Relaxed structures: P42/mnm GeO2(100) on I4/mmm SnF4(001)

4 cells of GeO2(100) on 3 of SnF4(001), with [001] along [110]; the film is strained by +0.0% and −2.0% in the plane and +1.1% along its normal. The learned potential PET-MAD placed the film on the substrate, for up to three pairs of terminations. DFT then relaxed up to 6 Å on each side of the interface, with the rest of the substrate held and the rest of the film rigid, and the same atoms of each slab alone.

The interface (60 F, 32 Ge, 64 O and 15 Sn atoms), relaxed in r2SCAN+rVV10:
171
Lattice="4.0647 4.0647 0 -8.1294 4.0647 0 0 0 51.2" pbc="T T F"
F -4.076 4.065 6.551
F -0.011 4.065 6.551
F 4.053 4.065 6.551
F -0.002 2.03 8.414
F -6.101 4.061 8.414
Sn -4.068 4.061 8.428
F -2.037 4.061 8.414
Sn -0.004 4.061 8.428
F 2.028 4.061 8.414
Sn 4.061 4.061 8.428
F -4.066 6.095 8.414
F -0.002 6.095 8.414
F -0.004 0.003 10.319
F -4.069 4.067 10.319
F -0.004 4.067 10.319
F -2.034 2.034 10.452
F 2.03 2.034 10.452
F -2.034 6.099 10.452
F -4.065 2.032 12.343
Sn -2.032 2.032 12.343
F 0 2.032 12.343
Sn 2.032 2.032 12.343
F -6.097 4.065 12.343
F -2.032 4.065 12.343
F 2.032 4.065 12.343
F -4.065 6.097 12.343
Sn -2.032 6.097 12.343
F 0 0 14.246
F -2.032 2.032 14.243
F 2.032 2.032 14.243
F -4.065 4.065 14.246
F 0 4.065 14.246
F -2.032 6.097 14.243
Sn 0 0 16.146
F -4.065 2.032 16.146
F 0 2.032 16.146
F -6.097 4.065 16.146
Sn -4.065 4.065 16.146
F -2.032 4.065 16.146
Sn 0 4.065 16.146
F 2.032 4.065 16.146
F -4.065 6.097 16.146
F 0 0 18.046
F -2.032 2.032 18.049
F 2.032 2.032 18.049
F -4.065 4.065 18.046
F 0 4.065 18.046
F -2.032 6.097 18.049
F -4.065 2.032 19.949
Sn -2.032 2.032 19.949
F 0 2.032 19.949
Sn 2.032 2.032 19.949
F -6.097 4.065 19.949
F -2.032 4.065 19.949
F 2.032 4.065 19.949
F -4.065 6.097 19.949
Sn -2.032 6.097 19.949
F -2.087 2.083 21.834
F -6.045 6.045 21.835
F -2.036 6.099 21.841
F -0.131 4.208 21.898
F -3.903 7.975 21.91
F -4.055 4.063 22.132
F 0.016 2.033 23.435
F 2.041 4.057 23.431
Sn -0.025 0.034 23.782
Sn 0.046 4.028 23.77
Sn -4.053 4.062 24.011
F -6.116 4.055 24.06
F -1.988 4.061 24.064
F -4.047 6.125 24.059
F 0.012 6.061 24.062
F -0.501 0.513 25.532
F 0.538 3.536 25.523
F -4.041 4.053 25.892
O -6.552 4.528 27.127
O -4.52 6.562 27.124
O -1.549 3.579 27.164
O 0.496 5.62 27.163
Ge -2.141 2.15 28.104
Ge -0.101 4.174 28.087
Ge -5.144 5.155 28.086
Ge -3.135 7.207 28.103
O -0.351 2.39 28.835
O 1.683 4.426 28.834
O -5.426 3.401 28.873
O -3.39 5.435 28.876
O -2.931 2.941 29.54
O -0.894 4.969 29.532
O -5.983 5.991 29.494
O -3.951 8.025 29.508
Ge 0.474 1.571 30.299
Ge -4.605 2.581 30.323
Ge 2.503 3.6 30.299
Ge -2.57 4.615 30.325
O -1.161 1.169 31.134
O 0.872 3.201 31.133
O -4.205 4.215 31.153
O -2.173 6.248 31.154
O -1.66 3.707 31.706
O -6.742 4.722 31.689
O 0.37 5.739 31.705
O -4.71 6.756 31.69
Ge -2.067 2.079 32.539
Ge -0.034 4.111 32.539
Ge -5.115 5.127 32.539
Ge -3.083 7.16 32.539
O -0.456 2.504 33.403
O -5.537 3.52 33.403
O 1.576 4.536 33.403
O -3.504 5.553 33.403
O -2.996 3.013 33.899
O -0.964 5.045 33.899
O -6.045 6.061 33.899
O -4.013 8.094 33.899
Ge 0.473 1.57 34.763
Ge -4.608 2.586 34.763
Ge 2.506 3.602 34.763
Ge -2.575 4.618 34.763
O -1.138 1.147 35.625
O 0.894 3.179 35.625
O -4.187 4.196 35.625
O -2.154 6.228 35.625
O -1.647 3.688 36.124
O -6.727 4.704 36.124
O 0.386 5.721 36.124
O -4.695 6.737 36.124
Ge -2.067 2.079 36.986
Ge -0.034 4.111 36.986
Ge -5.115 5.127 36.986
Ge -3.083 7.16 36.986
O -0.456 2.504 37.849
O -5.537 3.52 37.849
O 1.576 4.536 37.849
O -3.504 5.553 37.849
O -2.996 3.013 38.345
O -0.964 5.045 38.345
O -6.045 6.061 38.345
O -4.013 8.094 38.345
Ge 0.473 1.57 39.209
Ge -4.608 2.586 39.209
Ge 2.506 3.602 39.209
Ge -2.575 4.618 39.209
O -1.15 1.163 40.051
O 0.882 3.195 40.051
O -4.199 4.211 40.051
O -2.167 6.243 40.051
O -1.658 3.704 40.595
O -6.739 4.72 40.595
O 0.374 5.736 40.595
O -4.707 6.752 40.595
Ge -2.065 2.076 41.433
Ge -0.032 4.109 41.433
Ge -5.113 5.125 41.433
Ge -3.081 7.157 41.433
O -0.394 2.438 42.233
O -5.475 3.455 42.233
O 1.638 4.471 42.233
O -3.443 5.487 42.233
O -2.883 2.895 42.89
O -0.85 4.928 42.89
O -5.931 5.944 42.89
O -3.899 7.976 42.89
Ge 0.418 1.624 43.656
Ge -4.663 2.64 43.656
Ge 2.451 3.656 43.656
Ge -2.63 4.672 43.656
O -0.974 0.984 44.625
O 1.058 3.016 44.625
O -4.023 4.033 44.625
O -1.99 6.065 44.625

The strained slab of P42/mnm GeO2(100) alone (32 Ge and 64 O atoms), relaxed in r2SCAN+rVV10:
96
Lattice="4.0647 4.0647 0 -8.1294 4.0647 0 0 0 30.72" pbc="T T F"
O -1.486 3.535 6.623
O -6.569 4.551 6.625
O 0.544 5.57 6.624
O -4.536 6.585 6.626
Ge -2.122 2.138 7.585
Ge -0.089 4.172 7.585
Ge -5.171 5.185 7.585
Ge -3.137 7.218 7.587
O -5.42 3.406 8.35
O 1.693 4.423 8.349
O -0.342 2.392 8.35
O -3.391 5.438 8.35
O -2.934 2.951 9.005
O -0.9 4.981 9.006
O -5.982 5.997 9.006
O -3.949 8.031 9.006
Ge 0.478 1.571 9.805
Ge -4.602 2.586 9.806
Ge 2.51 3.603 9.804
Ge -2.57 4.62 9.805
O -1.15 1.165 10.642
O 0.883 3.198 10.642
O -4.196 4.214 10.644
O -2.166 6.247 10.643
O -1.655 3.704 11.185
O -6.736 4.72 11.186
O 0.378 5.737 11.187
O -4.704 6.753 11.186
Ge -2.062 2.078 12.026
Ge -0.03 4.111 12.026
Ge -5.111 5.127 12.026
Ge -3.078 7.159 12.026
O -0.452 2.504 12.89
O -5.532 3.52 12.89
O 1.581 4.536 12.89
O -3.5 5.552 12.89
O -2.992 3.012 13.386
O -0.96 5.045 13.386
O -6.041 6.061 13.386
O -4.008 8.093 13.386
Ge 0.478 1.569 14.249
Ge -4.603 2.585 14.249
Ge 2.51 3.602 14.249
Ge -2.571 4.618 14.249
O -1.134 1.146 15.112
O 0.898 3.179 15.112
O -4.182 4.195 15.112
O -2.15 6.227 15.112
O -1.642 3.688 15.61
O -6.723 4.704 15.61
O 0.39 5.72 15.61
O -4.691 6.736 15.61
Ge -2.062 2.078 16.472
Ge -0.03 4.111 16.472
Ge -5.111 5.127 16.472
Ge -3.078 7.159 16.472
O -0.452 2.504 17.336
O -5.532 3.52 17.336
O 1.581 4.536 17.336
O -3.5 5.552 17.336
O -2.992 3.012 17.832
O -0.96 5.045 17.832
O -6.041 6.061 17.832
O -4.008 8.093 17.832
Ge 0.478 1.569 18.696
Ge -4.603 2.585 18.696
Ge 2.51 3.602 18.696
Ge -2.571 4.618 18.696
O -1.146 1.162 19.537
O 0.886 3.194 19.537
O -4.195 4.21 19.537
O -2.162 6.243 19.537
O -1.654 3.703 20.082
O -6.735 4.719 20.082
O 0.378 5.736 20.082
O -4.703 6.752 20.082
Ge -2.06 2.076 20.919
Ge -0.028 4.108 20.919
Ge -5.109 5.124 20.919
Ge -3.076 7.157 20.919
O -0.39 2.438 21.719
O -5.471 3.454 21.719
O 1.642 4.47 21.719
O -3.438 5.486 21.719
O -2.878 2.895 22.377
O -0.846 4.927 22.377
O -5.927 5.943 22.377
O -3.895 7.976 22.377
Ge 0.423 1.623 23.143
Ge -4.658 2.639 23.143
Ge 2.455 3.655 23.143
Ge -2.626 4.671 23.143
O -0.97 0.983 24.111
O 1.062 3.016 24.111
O -4.018 4.032 24.111
O -1.986 6.064 24.111
